Relaxed point defects in GeCu2S3 (Cc)

Each is one defect in a periodic cell, named by the atoms that it adds and removes. Nearby atoms may have rearranged, and its site needn't be the most stable one. Unless it was free, the lattice is the bulk crystal's, which may come from another functional.

One S vacancy (Cu20Ge10S29), relaxed in r2SCAN:
59
Lattice="8.4848 0 -6.1505 -7.5749 -5.605 -6.0369 1.8198 0 -24.3748" pbc="T T T"
S 0.628 -4.679 -32.726
Cu 3.878 -2.789 -30.508
Ge 0.751 -4.628 -30.377
S 2.865 -4.686 -29.754
S 6.034 -2.855 -29.759
S -3.6 -4.607 -29.656
Cu 2.866 -4.732 -27.474
Cu -3.592 -4.609 -27.376
Cu -0.33 -2.852 -27.401
S 1.854 -2.825 -26.698
S 5.048 -1.014 -26.746
S -1.445 -4.694 -26.6
Cu 1.316 -2.715 -24.578
Cu 5.207 -0.515 -24.617
Ge -1.353 -4.66 -24.248
S 7.18 -0.945 -23.653
S 0.789 -4.669 -23.639
S 0.71 -0.866 -23.565
Cu 0.743 -4.667 -21.354
Cu -2.41 -2.919 -21.337
Ge 7.264 -0.979 -21.29
Ge 0.825 -0.995 -21.219
Cu 4.006 -2.825 -20.872
S -0.272 -2.789 -20.562
S 2.961 -0.907 -20.63
S -3.496 -4.726 -20.485
Cu -0.259 -2.835 -18.284
Cu 2.949 -0.987 -18.337
Ge -3.521 -4.258 -18.034
S -1.323 -4.698 -17.59
S 1.914 -2.851 -17.545
S 5.11 -0.954 -17.518
Cu -1.29 -4.717 -15.33
Cu 1.944 -2.841 -15.271
Ge 5.187 -0.969 -15.142
S 7.323 -0.964 -14.558
S 0.854 -4.695 -14.463
S -2.295 -2.825 -14.52
S 4.097 -2.788 -14.501
S 0.895 -0.97 -14.501
S -5.581 -4.723 -14.404
Cu 7.276 -0.979 -12.272
Cu -2.328 -2.822 -12.236
Cu 4.152 -2.742 -12.218
Cu 0.928 -0.952 -12.203
Ge 0.959 -4.594 -12.123
Ge -5.47 -4.654 -12.041
S -0.17 -2.82 -11.466
S -3.347 -4.685 -11.417
S 3.083 -0.876 -11.428
Cu -0.126 -2.822 -9.198
Ge 3.161 -1.005 -9.15
Cu -3.364 -4.676 -9.121
S 5.267 -0.965 -8.451
S 2.017 -2.748 -8.404
Cu 5.222 -0.974 -6.168
S -2.189 -2.854 -5.309
S 0.967 -0.948 -5.306
Ge 1.088 -0.98 -2.97
